Relaxed structures from a DFT study of these cases:
- Au (Fm-3m)
- pseudomorphic Au on Os(0001)

They can include metastable forms and reference structures, such as a clean host or a free molecule. Learned potentials proposed many of the starting structures, and made any amorphous part.

Whole layers (AuOs8), relaxed in r2SCAN+rVV10 with the first 2 atoms held:
9
Lattice="2.7307 0 0 1.3654 2.3649 0 0 0 37.1" pbc="T T F"
Os 0 0 2
Os 2.731 1.577 4.155
Os 0 0 6.301
Os 2.731 1.577 8.467
Os 0 0 10.613
Os 2.731 1.577 12.778
Os 0 0 14.944
Os 2.731 1.577 17.011
Au 2.73 0 19.464

Whole layers (AuOs8), relaxed in r2SCAN+rVV10 with the first 2 atoms held:
9
Lattice="2.7307 0 0 1.3654 2.3649 0 0 0 37.1" pbc="T T F"
Os 0 0 2
Os 2.731 1.577 4.155
Os 1.365 2.362 6.3
Os 2.731 1.571 8.467
Os 1.365 2.357 10.611
Os 2.731 1.566 12.778
Os 1.365 2.353 14.94
Os 2.731 1.564 17.008
Au 1.365 0.775 19.471

Whole layers (AuOs8), relaxed in PBEsol with the first 2 atoms held:
9
Lattice="2.7284 0 0 1.3642 2.3629 0 0 0 37.0688" pbc="T T F"
Os 0 0 1.998
Os 2.728 1.575 4.151
Os 0 0 6.296
Os 2.728 1.575 8.462
Os 0 0 10.607
Os 2.728 1.575 12.774
Os 1.364 2.362 14.934
Os 2.728 1.575 17.005
Au 1.364 0.791 19.441

Whole layers (AuOs8), relaxed in rev-vdW-DF2 with the first 2 atoms held:
9
Lattice="2.7462 0 0 1.3731 2.3783 0 0 0 37.3107" pbc="T T F"
Os 0 0 2.011
Os 2.746 1.585 4.178
Os 1.373 2.376 6.336
Os 2.746 1.582 8.517
Os 1.373 2.373 10.675
Os 2.746 1.579 12.855
Os 1.373 2.371 15.03
Os 2.746 1.578 17.112
Au 1.373 0.787 19.587

Whole layers (AuOs8), relaxed in RPBE with the first 2 atoms held:
9
Lattice="2.7636 0 0 1.3818 2.3934 0 0 0 37.5471" pbc="T T F"
Os 0 0 2.024
Os 2.764 1.596 4.205
Os 1.382 2.393 6.375
Os 2.764 1.594 8.568
Os 1.382 2.391 10.738
Os 2.764 1.593 12.931
Os 1.382 2.39 15.12
Os 2.764 1.593 17.211
Au 1.382 0.8 19.731

Whole layers (Au2Os8), relaxed in PBEsol with the first 2 atoms held:
10
Lattice="2.7284 0 0 1.3642 2.3629 0 0 0 37.0688" pbc="T T F"
Os 0 0 1.998
Os 2.728 1.575 4.151
Os 2.728 0.001 6.297
Os 2.728 1.578 8.462
Os 2.728 0.004 10.607
Os 2.728 1.58 12.776
Os 2.728 0.006 14.931
Os 2.728 1.582 17.01
Au 1.364 0.804 19.421
Au 2.728 0.037 21.989

Whole layers (Au2Os8), relaxed in rev-vdW-DF2 with the first 2 atoms held:
10
Lattice="2.7462 0 0 1.3731 2.3783 0 0 0 37.3107" pbc="T T F"
Os 0 0 2.011
Os 2.746 1.585 4.178
Os 2.746 0.001 6.337
Os 2.746 1.587 8.516
Os 2.746 0.003 10.674
Os 2.746 1.589 12.856
Os 2.746 0.004 15.025
Os 2.746 1.59 17.114
Au 1.373 0.804 19.56
Au 2.746 0.042 22.194

Whole layers (Au2Os8), relaxed in RPBE with the first 2 atoms held:
10
Lattice="2.7636 0 0 1.3818 2.3934 0 0 0 37.5471" pbc="T T F"
Os 0 0 2.024
Os 2.764 1.596 4.205
Os 1.382 2.392 6.376
Os 2.764 1.594 8.568
Os 1.382 2.39 10.738
Os 2.764 1.592 12.934
Os 1.382 2.388 15.117
Os 2.764 1.59 17.214
Au 1.382 0.785 19.701
Au 1.382 2.338 22.453

Whole layers (Au2Os8), relaxed in r2SCAN+rVV10 with the first 2 atoms held:
10
Lattice="2.7307 0 0 1.3654 2.3649 0 0 0 37.1" pbc="T T F"
Os 0 0 2
Os 2.731 1.577 4.155
Os 0.001 0 6.301
Os 2.732 1.577 8.465
Os 0.002 0 10.61
Os 2.733 1.577 12.778
Os 0.003 0.001 14.936
Os 2.734 1.577 17.009
Au 0.01 0.003 19.438
Au 1.394 0.796 22.06

Whole layers (Au2Os8), relaxed in r2SCAN+rVV10 with the first 2 atoms held:
10
Lattice="2.7307 0 0 1.3654 2.3649 0 0 0 37.1" pbc="T T F"
Os 0 0 2
Os 2.731 1.577 4.155
Os 0.001 0.001 6.301
Os 2.733 1.578 8.466
Os 0.003 0.002 10.611
Os 2.735 1.579 12.78
Os 0.005 0.003 14.939
Os 2.737 1.58 17.012
Au 0.013 0.009 19.446
Au 2.769 1.611 22.08

Whole layers (Au2Os8), relaxed in r2SCAN+rVV10 with the first 2 atoms held:
10
Lattice="2.7307 0 0 1.3654 2.3649 0 0 0 37.1" pbc="T T F"
Os 0 0 2
Os 2.731 1.577 4.155
Os 0 0 6.3
Os 2.731 1.577 8.464
Os 0 0 10.608
Os 2.731 1.576 12.776
Os 1.366 2.365 14.932
Os 2.731 1.576 17.006
Au 1.365 0.788 19.441
Au 2.728 1.574 22.066

Whole layers (Au2Os8), relaxed in r2SCAN+rVV10 with the first 2 atoms held:
10
Lattice="2.7307 0 0 1.3654 2.3649 0 0 0 37.1" pbc="T T F"
Os 0 0 2
Os 2.731 1.577 4.155
Os 2.731 0.003 6.301
Os 2.731 1.582 8.466
Os 2.731 0.007 10.611
Os 2.731 1.585 12.78
Os 2.731 0.01 14.935
Os 2.731 1.587 17.011
Au 1.365 0.798 19.442
Au 2.731 0.009 22.053

Whole layers (Au3Os8), relaxed in PBEsol with the first 2 atoms held:
11
Lattice="2.7284 0 0 1.3642 2.3629 0 0 0 37.0688" pbc="T T F"
Os 0 0 1.998
Os 2.728 1.575 4.151
Os 1.364 2.362 6.297
Os 2.728 1.574 8.461
Os 1.364 2.361 10.607
Os 2.728 1.573 12.776
Os 1.364 2.36 14.928
Os 2.728 1.572 17.009
Au 1.364 0.783 19.419
Au 1.364 2.35 21.952
Au 2.728 1.557 24.579

Whole layers (Au3Os8), relaxed in rev-vdW-DF2 with the first 2 atoms held:
11
Lattice="2.7462 0 0 1.3731 2.3783 0 0 0 37.3107" pbc="T T F"
Os 0 0 2.011
Os 2.746 1.585 4.178
Os 0 0 6.337
Os 2.746 1.585 8.515
Os 1.373 2.378 10.674
Os 2.746 1.585 12.856
Os 1.373 2.378 15.023
Os 2.746 1.585 17.113
Au 1.373 0.79 19.555
Au 1.373 2.36 22.147
Au 2.746 1.56 24.856

Whole layers (Au3Os8), relaxed in RPBE with the first 2 atoms held:
11
Lattice="2.7636 0 0 1.3818 2.3934 0 0 0 37.5471" pbc="T T F"
Os 0 0 2.024
Os 2.764 1.596 4.205
Os 1.382 2.393 6.376
Os 2.764 1.594 8.568
Os 1.382 2.391 10.738
Os 2.764 1.593 12.934
Os 1.382 2.39 15.115
Os 2.764 1.592 17.212
Au 1.382 0.786 19.694
Au 1.382 2.303 22.39
Au 2.764 1.413 25.273

Whole layers (Au3Os8), relaxed in r2SCAN+rVV10 with the first 2 atoms held:
11
Lattice="2.7307 0 0 1.3654 2.3649 0 0 0 37.1" pbc="T T F"
Os 0 0 2
Os 2.731 1.577 4.155
Os 1.365 2.364 6.301
Os 2.731 1.575 8.466
Os 1.365 2.362 10.611
Os 2.731 1.573 12.781
Os 1.365 2.36 14.934
Os 2.731 1.571 17.012
Au 1.365 0.777 19.438
Au 1.365 2.334 22.007
Au 2.731 1.581 24.7

Whole layers (Au3Os8), relaxed in r2SCAN+rVV10 with the first 2 atoms held:
11
Lattice="2.7307 0 0 1.3654 2.3649 0 0 0 37.1" pbc="T T F"
Os 0 0 2
Os 2.731 1.577 4.155
Os 0 0 6.301
Os 2.731 1.577 8.465
Os 0 0 10.61
Os 2.731 1.576 12.778
Os 0 0 14.933
Os 2.731 1.576 17.009
Au 1.366 2.364 19.433
Au 1.369 0.787 21.997
Au 2.729 1.57 24.681

Whole layers (Au3Os8), relaxed in r2SCAN+rVV10 with the first 2 atoms held:
11
Lattice="2.7307 0 0 1.3654 2.3649 0 0 0 37.1" pbc="T T F"
Os 0 0 2
Os 2.731 1.577 4.155
Os 0 0 6.3
Os 2.731 1.577 8.464
Os 0.001 0.001 10.609
Os 2.732 1.577 12.777
Os 0.001 0.001 14.932
Os 2.732 1.577 17.008
Au 0.003 0.002 19.431
Au 1.381 0.796 21.995
Au 0.021 0.009 24.679

Whole layers (Au3Os8), relaxed in r2SCAN+rVV10 with the first 2 atoms held:
11
Lattice="2.7307 0 0 1.3654 2.3649 0 0 0 37.1" pbc="T T F"
Os 0 0 2
Os 2.731 1.577 4.155
Os 0 0 6.301
Os 2.731 1.577 8.465
Os 0 0 10.61
Os 2.731 1.577 12.778
Os 0 0 14.934
Os 2.731 1.577 17.009
Au 1.365 2.364 19.437
Au 2.723 1.569 22.011
Au 4.087 2.355 24.69

Whole layers (Au3Os8), relaxed in r2SCAN+rVV10 with the first 2 atoms held:
11
Lattice="2.7307 0 0 1.3654 2.3649 0 0 0 37.1" pbc="T T F"
Os 0 0 2
Os 2.731 1.577 4.155
Os 0 0 6.301
Os 2.73 1.576 8.466
Os 4.095 2.364 10.611
Os 2.73 1.576 12.78
Os 4.095 2.364 14.937
Os 2.729 1.575 17.012
Au 4.093 2.362 19.442
Au 2.681 1.541 22.016
Au 1.273 0.724 24.697

Whole layers (Au3Os8), relaxed in r2SCAN+rVV10 with the first 2 atoms held:
11
Lattice="2.7307 0 0 1.3654 2.3649 0 0 0 37.1" pbc="T T F"
Os 0 0 2
Os 2.731 1.577 4.155
Os 0 0 6.301
Os 2.731 1.577 8.465
Os 0 0 10.61
Os 2.731 1.576 12.779
Os 1.365 2.364 14.932
Os 2.73 1.576 17.008
Au 1.365 0.788 19.438
Au 2.726 1.572 22.014
Au 4.09 2.36 24.697

Whole layers (Au3Os8), relaxed in r2SCAN+rVV10 with the first 2 atoms held:
11
Lattice="2.7307 0 0 1.3654 2.3649 0 0 0 37.1" pbc="T T F"
Os 0 0 2
Os 2.731 1.577 4.155
Os 0 0 6.302
Os 2.731 1.577 8.467
Os 0 0 10.613
Os 2.731 1.577 12.782
Os 0.001 0 14.937
Os 2.731 1.577 17.014
Au 1.366 0.789 19.446
Au 2.734 1.578 22.026
Au 1.376 0.793 24.712

Whole layers (Au3Os8), relaxed in r2SCAN+rVV10 with the first 2 atoms held:
11
Lattice="2.7307 0 0 1.3654 2.3649 0 0 0 37.1" pbc="T T F"
Os 0 0 2
Os 2.731 1.577 4.155
Os 4.095 2.364 6.301
Os 2.729 1.575 8.465
Os 4.093 2.362 10.611
Os 2.727 1.573 12.78
Os 4.091 2.361 14.933
Os 2.726 1.573 17.011
Au 1.354 0.779 19.437
Au 4.058 2.335 22.006
Au 1.315 0.748 24.699

Whole layers (Au3Os8), relaxed in r2SCAN+rVV10 with the first 2 atoms held:
11
Lattice="2.7307 0 0 1.3654 2.3649 0 0 0 37.1" pbc="T T F"
Os 0 0 2
Os 2.731 1.577 4.155
Os 2.731 0.001 6.301
Os 2.731 1.579 8.466
Os 2.731 0.003 10.612
Os 2.731 1.581 12.781
Os 2.731 0.005 14.935
Os 2.731 1.582 17.012
Au 1.365 0.802 19.439
Au 2.731 0.061 22.008
Au 2.731 1.665 24.701

Whole layers (AuOs8, net moment 0.2 μB), relaxed in r2SCAN+rVV10 with the first 2 atoms held:
9
Lattice="2.7307 0 0 1.3654 2.3649 0 0 0 37.1" pbc="T T F"
Os 0 0 2
Os 2.731 1.577 4.155
Os 0 0 6.293
Os 2.731 1.577 8.456
Os 2.73 0 10.632
Os 2.73 1.577 12.774
Os 2.73 0 14.861
Au 2.73 1.577 17.28
Os 2.73 0 19.632

Whole layers (AuOs8, net moment 0.1 μB), relaxed in r2SCAN+rVV10 with the first 2 atoms held:
9
Lattice="2.7307 0 0 1.3654 2.3649 0 0 0 37.1" pbc="T T F"
Os 0 0 2
Os 2.731 1.577 4.155
Os 1.365 2.365 6.294
Os 2.731 1.576 8.457
Os 1.365 2.364 10.632
Os 2.731 1.575 12.776
Os 1.365 2.363 14.862
Au 2.731 1.575 17.272
Os 1.365 0.786 19.612

Whole layers (AuOs8), relaxed in PBEsol with the first 2 atoms held:
9
Lattice="2.7284 0 0 1.3642 2.3629 0 0 0 37.0688" pbc="T T F"
Os 0 0 1.998
Os 2.728 1.575 4.151
Os 1.364 2.363 6.29
Os 2.728 1.575 8.454
Os 1.364 2.362 10.627
Os 2.728 1.574 12.771
Os 1.364 2.361 14.859
Au 2.728 1.573 17.255
Os 1.364 0.786 19.577

Whole layers (AuOs8), relaxed in rev-vdW-DF2 with the first 2 atoms held:
9
Lattice="2.7462 0 0 1.3731 2.3783 0 0 0 37.3107" pbc="T T F"
Os 0 0 2.011
Os 2.746 1.585 4.178
Os 0 0 6.33
Os 2.746 1.586 8.506
Os 2.746 0.001 10.692
Os 2.746 1.587 12.85
Os 2.746 0.001 14.949
Au 2.746 1.587 17.375
Os 1.373 0.794 19.731

Whole layers (AuOs8), relaxed in RPBE with the first 2 atoms held:
9
Lattice="2.7636 0 0 1.3818 2.3934 0 0 0 37.5471" pbc="T T F"
Os 0 0 2.024
Os 2.764 1.596 4.205
Os 0 0 6.369
Os 2.764 1.595 8.558
Os 0 0 10.759
Os 2.764 1.595 12.93
Os 0 0 15.038
Au 2.764 1.595 17.503
Os 1.382 0.797 19.89
